Relaxed structures from a DFT study of these cases:
- a 2-atom Al cluster on bare θ-TaN(0001), ending in Ta
- a single Al adatom on bare θ-TaN(0001), ending in Ta
- a 3-atom Al cluster on bare θ-TaN(0001), ending in Ta
- a 4-atom Al cluster on bare θ-TaN(0001), ending in Ta
- a 5-atom Al cluster on bare θ-TaN(0001), ending in Ta
- a 6-atom Al cluster on bare θ-TaN(0001), ending in Ta

They can include metastable forms and reference structures, such as a clean host or a free molecule. Learned potentials proposed many of the starting structures, and made any amorphous part.

A slab (Al6N36Ta48), relaxed in PBEsol with the first 36 atoms held:
90
Lattice="10.1499 0 0 -5.0749 8.79 0 0 0 27.1" pbc="T T F"
Ta 0 0 2
Ta 5.075 0 2
Ta 2.537 1.465 2
Ta 7.612 1.465 2
Ta 0 2.93 2
Ta 5.075 2.93 2
Ta -2.538 4.395 2
Ta 2.537 4.395 2
Ta 0 5.86 2
Ta 5.075 5.86 2
Ta -2.538 7.325 2
Ta 2.537 7.325 2
N 3.383 0 3.44
N 8.458 0 3.44
N 0.846 1.465 3.44
N 5.921 1.465 3.44
N -1.692 2.93 3.44
N 3.383 2.93 3.44
N 0.846 4.395 3.44
N 5.921 4.395 3.44
N -1.692 5.86 3.44
N 3.383 5.86 3.44
N -4.229 7.325 3.44
N 0.846 7.325 3.44
Ta 0 0 4.88
Ta 5.075 0 4.88
Ta 2.537 1.465 4.88
Ta 7.612 1.465 4.88
Ta 0 2.93 4.88
Ta 5.075 2.93 4.88
Ta -2.538 4.395 4.88
Ta 2.537 4.395 4.88
Ta 0 5.86 4.88
Ta 5.075 5.86 4.88
Ta -2.538 7.325 4.88
Ta 2.537 7.325 4.88
N 3.385 0.001 6.321
N 0.848 1.463 6.316
N 5.916 1.466 6.323
N -1.692 2.93 6.314
N 3.389 2.93 6.324
N 0.848 4.397 6.316
N 5.916 4.394 6.323
N -1.693 5.863 6.316
N 3.385 5.86 6.32
N 0.845 7.328 6.32
N 5.92 7.323 6.32
N 3.382 8.787 6.315
Ta 7.612 1.463 7.745
Ta 0.004 2.93 7.744
Ta -2.538 4.398 7.745
Ta 5.074 0.001 7.766
Ta 2.541 1.469 7.759
Ta 5.079 2.93 7.783
Ta 2.541 4.391 7.759
Ta -0.001 5.865 7.751
Ta 5.073 5.859 7.767
Ta -2.54 7.33 7.758
Ta 2.535 7.321 7.757
Ta 5.074 8.786 7.752
N -1.666 2.931 9.144
N 0.827 1.462 9.155
N 5.923 1.451 9.19
N 3.399 2.93 9.208
N 0.826 4.399 9.155
N 5.922 4.409 9.19
N -1.685 5.894 9.153
N 3.367 5.866 9.175
N -4.227 7.337 9.175
N 0.849 7.314 9.174
N -1.708 8.785 9.175
N 3.391 8.757 9.152
Ta 0 0.001 10.628
Ta 7.675 1.433 10.561
Ta 2.496 1.453 10.595
Ta 0.016 2.931 10.608
Ta -2.476 4.427 10.561
Ta 2.497 4.409 10.593
Ta -0.001 5.86 10.627
Ta 5.038 5.884 10.65
Ta -2.557 7.326 10.647
Ta 2.518 7.325 10.645
Ta -0.036 8.766 10.647
Ta 5.179 2.929 10.721
Al 7.866 2.929 12.738
Al 6.469 0.684 12.812
Al 3.944 1.479 12.838
Al 3.938 4.361 12.837
Al 6.464 5.169 12.815
Al 5.625 2.925 14.115

A slab (Al6N36Ta48, net moment 4 μB), relaxed in r2SCAN+rVV10 with the first 36 atoms held:
90
Lattice="10.1499 0 0 -5.0749 8.79 0 0 0 27.1" pbc="T T F"
Ta 0 0 2
Ta 5.075 0 2
Ta 2.537 1.465 2
Ta 7.612 1.465 2
Ta 0 2.93 2
Ta 5.075 2.93 2
Ta -2.538 4.395 2
Ta 2.537 4.395 2
Ta 0 5.86 2
Ta 5.075 5.86 2
Ta -2.538 7.325 2
Ta 2.537 7.325 2
N 3.383 0 3.44
N 8.458 0 3.44
N 0.846 1.465 3.44
N 5.921 1.465 3.44
N -1.692 2.93 3.44
N 3.383 2.93 3.44
N 0.846 4.395 3.44
N 5.921 4.395 3.44
N -1.692 5.86 3.44
N 3.383 5.86 3.44
N -4.229 7.325 3.44
N 0.846 7.325 3.44
Ta 0 0 4.88
Ta 5.075 0 4.88
Ta 2.537 1.465 4.88
Ta 7.612 1.465 4.88
Ta 0 2.93 4.88
Ta 5.075 2.93 4.88
Ta -2.538 4.395 4.88
Ta 2.537 4.395 4.88
Ta 0 5.86 4.88
Ta 5.075 5.86 4.88
Ta -2.538 7.325 4.88
Ta 2.537 7.325 4.88
N 3.384 0.002 6.324
N 8.458 -0.001 6.321
N 0.845 1.466 6.321
N 5.921 1.464 6.321
N 3.382 2.93 6.321
N 8.456 2.93 6.324
N 0.845 4.394 6.321
N 5.921 4.396 6.321
N -1.692 5.861 6.321
N 3.384 5.858 6.324
N -4.229 7.325 6.321
N 0.846 7.325 6.321
Ta 0 0 7.762
Ta 2.534 1.465 7.77
Ta 7.614 1.462 7.77
Ta -0.006 2.93 7.77
Ta 5.075 2.93 7.764
Ta -2.536 4.398 7.77
Ta 2.534 4.395 7.77
Ta 0 5.86 7.762
Ta 5.077 5.863 7.77
Ta -2.535 7.33 7.77
Ta 2.54 7.32 7.771
Ta 0.002 8.787 7.77
N 3.383 0.001 9.197
N 0.821 1.459 9.175
N 5.924 1.46 9.177
N 3.377 2.93 9.177
N 8.457 2.93 9.197
N 0.821 4.401 9.175
N 5.924 4.4 9.177
N -1.674 5.878 9.175
N 3.383 5.859 9.197
N -4.222 7.349 9.175
N 0.853 7.301 9.175
N 3.401 8.772 9.175
Ta 0 0 10.649
Ta 5.075 2.93 10.595
Ta 0 5.86 10.649
Ta 7.623 1.408 10.654
Ta 2.482 1.484 10.654
Ta -0.02 2.93 10.657
Ta 2.482 4.376 10.654
Ta -2.527 4.452 10.654
Ta 5.119 5.898 10.654
Ta -2.528 7.342 10.657
Ta 2.547 7.308 10.657
Ta 0.044 8.752 10.654
Al 3.548 0.285 12.834
Al 8.129 2.93 12.834
Al 3.548 5.575 12.834
Al 5.903 1.496 12.882
Al 3.419 2.93 12.882
Al 5.903 4.364 12.882

A slab (Al6N36Ta48), relaxed in RPBE with the first 36 atoms held:
90
Lattice="10.1499 0 0 -5.0749 8.79 0 0 0 27.1" pbc="T T F"
Ta 0 0 2
Ta 5.075 0 2
Ta 2.537 1.465 2
Ta 7.612 1.465 2
Ta 0 2.93 2
Ta 5.075 2.93 2
Ta -2.538 4.395 2
Ta 2.537 4.395 2
Ta 0 5.86 2
Ta 5.075 5.86 2
Ta -2.538 7.325 2
Ta 2.537 7.325 2
N 3.383 0 3.44
N 8.458 0 3.44
N 0.846 1.465 3.44
N 5.921 1.465 3.44
N -1.692 2.93 3.44
N 3.383 2.93 3.44
N 0.846 4.395 3.44
N 5.921 4.395 3.44
N -1.692 5.86 3.44
N 3.383 5.86 3.44
N -4.229 7.325 3.44
N 0.846 7.325 3.44
Ta 0 0 4.88
Ta 5.075 0 4.88
Ta 2.537 1.465 4.88
Ta 7.612 1.465 4.88
Ta 0 2.93 4.88
Ta 5.075 2.93 4.88
Ta -2.538 4.395 4.88
Ta 2.537 4.395 4.88
Ta 0 5.86 4.88
Ta 5.075 5.86 4.88
Ta -2.538 7.325 4.88
Ta 2.537 7.325 4.88
N 3.384 0.002 6.346
N 8.457 -0.001 6.344
N 0.846 1.466 6.344
N 5.921 1.464 6.343
N 3.382 2.93 6.343
N 8.456 2.93 6.346
N 0.846 4.394 6.344
N 5.921 4.396 6.343
N -1.693 5.86 6.344
N 3.384 5.858 6.346
N -4.229 7.325 6.344
N 0.846 7.325 6.344
Ta 0 0 7.807
Ta 2.535 1.465 7.814
Ta 7.613 1.463 7.814
Ta -0.005 2.93 7.815
Ta 5.075 2.93 7.808
Ta -2.537 4.397 7.814
Ta 2.535 4.395 7.814
Ta 0 5.86 7.807
Ta 5.076 5.862 7.814
Ta -2.535 7.329 7.815
Ta 2.54 7.321 7.815
Ta 0.001 8.788 7.814
N 0.822 1.459 9.244
N 5.923 1.461 9.242
N 3.379 2.93 9.242
N 0.822 4.401 9.244
N 5.923 4.399 9.242
N -1.675 5.877 9.244
N -4.223 7.348 9.244
N 0.852 7.302 9.244
N 3.4 8.773 9.244
N 3.384 0.001 9.261
N 8.457 2.93 9.261
N 3.384 5.859 9.261
Ta 0 0 10.736
Ta 7.621 1.413 10.739
Ta 2.488 1.483 10.739
Ta -0.022 2.93 10.743
Ta 5.075 2.93 10.686
Ta -2.529 4.447 10.739
Ta 2.488 4.377 10.739
Ta 0 5.86 10.736
Ta 5.115 5.894 10.739
Ta -2.527 7.344 10.743
Ta 2.548 7.306 10.743
Ta 0.04 8.756 10.739
Al 3.529 0.253 12.967
Al 5.911 1.481 13.015
Al 3.401 2.93 13.015
Al 8.165 2.93 12.967
Al 5.911 4.379 13.015
Al 3.529 5.607 12.967

A slab (Al6N36Ta48, net moment 4 μB), relaxed in r2SCAN+rVV10 with the first 36 atoms held:
90
Lattice="10.1499 0 0 -5.0749 8.79 0 0 0 27.1" pbc="T T F"
Ta 0 0 2
Ta 5.075 0 2
Ta 2.537 1.465 2
Ta 7.612 1.465 2
Ta 0 2.93 2
Ta 5.075 2.93 2
Ta -2.538 4.395 2
Ta 2.537 4.395 2
Ta 0 5.86 2
Ta 5.075 5.86 2
Ta -2.538 7.325 2
Ta 2.537 7.325 2
N 3.383 0 3.44
N 8.458 0 3.44
N 0.846 1.465 3.44
N 5.921 1.465 3.44
N -1.692 2.93 3.44
N 3.383 2.93 3.44
N 0.846 4.395 3.44
N 5.921 4.395 3.44
N -1.692 5.86 3.44
N 3.383 5.86 3.44
N -4.229 7.325 3.44
N 0.846 7.325 3.44
Ta 0 0 4.88
Ta 5.075 0 4.88
Ta 2.537 1.465 4.88
Ta 7.612 1.465 4.88
Ta 0 2.93 4.88
Ta 5.075 2.93 4.88
Ta -2.538 4.395 4.88
Ta 2.537 4.395 4.88
Ta 0 5.86 4.88
Ta 5.075 5.86 4.88
Ta -2.538 7.325 4.88
Ta 2.537 7.325 4.88
N 3.385 0 6.326
N 0.848 1.463 6.321
N 5.916 1.466 6.33
N -1.692 2.93 6.318
N 3.389 2.93 6.33
N 0.848 4.397 6.321
N 5.916 4.394 6.33
N -1.693 5.863 6.32
N 3.385 5.86 6.326
N 0.845 7.327 6.326
N 5.92 7.323 6.326
N 3.382 8.787 6.32
Ta 5.073 0.001 7.779
Ta 2.541 1.468 7.768
Ta 7.612 1.463 7.755
Ta 0.003 2.93 7.752
Ta 5.078 2.93 7.796
Ta -2.538 4.397 7.755
Ta 2.541 4.392 7.768
Ta -0.002 5.865 7.761
Ta 5.073 5.859 7.779
Ta -2.54 7.329 7.769
Ta 2.535 7.321 7.769
Ta 5.073 8.785 7.761
N 0.829 1.459 9.172
N 5.924 1.452 9.209
N -1.663 2.93 9.159
N 3.395 2.93 9.22
N 0.828 4.401 9.171
N 5.924 4.407 9.209
N -1.686 5.891 9.17
N 3.364 5.865 9.196
N -4.228 7.336 9.195
N 0.847 7.314 9.195
N -1.711 8.785 9.197
N 3.389 8.758 9.17
Ta 7.679 1.434 10.584
Ta 2.496 1.457 10.617
Ta 0.022 2.93 10.631
Ta -2.471 4.426 10.585
Ta 2.496 4.404 10.614
Ta 0.001 0.003 10.653
Ta 0.001 5.856 10.652
Ta 5.033 5.88 10.685
Ta -2.565 7.319 10.674
Ta 2.51 7.331 10.673
Ta -0.041 8.769 10.685
Ta 5.188 2.929 10.76
Al 6.468 0.698 12.842
Al 7.846 2.929 12.765
Al 6.463 5.155 12.844
Al 3.958 1.506 12.875
Al 3.952 4.337 12.873
Al 5.635 2.926 14.169

A slab (Al6N36Ta48), relaxed in RPBE with the first 36 atoms held:
90
Lattice="10.1499 0 0 -5.0749 8.79 0 0 0 27.1" pbc="T T F"
Ta 0 0 2
Ta 5.075 0 2
Ta 2.537 1.465 2
Ta 7.612 1.465 2
Ta 0 2.93 2
Ta 5.075 2.93 2
Ta -2.538 4.395 2
Ta 2.537 4.395 2
Ta 0 5.86 2
Ta 5.075 5.86 2
Ta -2.538 7.325 2
Ta 2.537 7.325 2
N 3.383 0 3.44
N 8.458 0 3.44
N 0.846 1.465 3.44
N 5.921 1.465 3.44
N -1.692 2.93 3.44
N 3.383 2.93 3.44
N 0.846 4.395 3.44
N 5.921 4.395 3.44
N -1.692 5.86 3.44
N 3.383 5.86 3.44
N -4.229 7.325 3.44
N 0.846 7.325 3.44
Ta 0 0 4.88
Ta 5.075 0 4.88
Ta 2.537 1.465 4.88
Ta 7.612 1.465 4.88
Ta 0 2.93 4.88
Ta 5.075 2.93 4.88
Ta -2.538 4.395 4.88
Ta 2.537 4.395 4.88
Ta 0 5.86 4.88
Ta 5.075 5.86 4.88
Ta -2.538 7.325 4.88
Ta 2.537 7.325 4.88
N 3.385 0 6.348
N 0.848 1.463 6.344
N -1.692 2.93 6.341
N 0.848 4.397 6.344
N -1.693 5.862 6.343
N 3.385 5.86 6.348
N 0.845 7.327 6.347
N 5.92 7.323 6.347
N 3.382 8.788 6.343
N 5.916 1.466 6.351
N 3.389 2.93 6.351
N 5.916 4.394 6.351
Ta 5.073 0.001 7.822
Ta 2.541 1.468 7.813
Ta 7.611 1.463 7.8
Ta 0.003 2.93 7.798
Ta 5.078 2.93 7.839
Ta -2.539 4.397 7.8
Ta 2.541 4.392 7.812
Ta -0.001 5.864 7.805
Ta 5.074 5.859 7.822
Ta -2.54 7.329 7.812
Ta 2.535 7.321 7.812
Ta 5.074 8.786 7.806
N 0.829 1.462 9.239
N -1.668 2.93 9.228
N 0.829 4.399 9.238
N -1.686 5.889 9.237
N 3.39 8.761 9.237
N 5.923 1.453 9.275
N 3.395 2.93 9.288
N 5.922 4.407 9.275
N 3.368 5.867 9.259
N -4.227 7.336 9.26
N 0.848 7.314 9.26
N -1.708 8.784 9.26
Ta 0 0.001 10.739
Ta 7.672 1.435 10.678
Ta 2.5 1.453 10.706
Ta 0.018 2.93 10.718
Ta -2.479 4.425 10.678
Ta 2.5 4.408 10.704
Ta 0 5.859 10.739
Ta 5.174 2.929 10.849
Ta 5.038 5.881 10.768
Ta -2.559 7.324 10.759
Ta 2.517 7.326 10.758
Ta -0.036 8.769 10.767
Al 7.86 2.929 12.899
Al 6.465 0.681 12.977
Al 3.929 1.485 13.012
Al 3.924 4.358 13.01
Al 6.46 5.172 12.979
Al 5.618 2.926 14.344
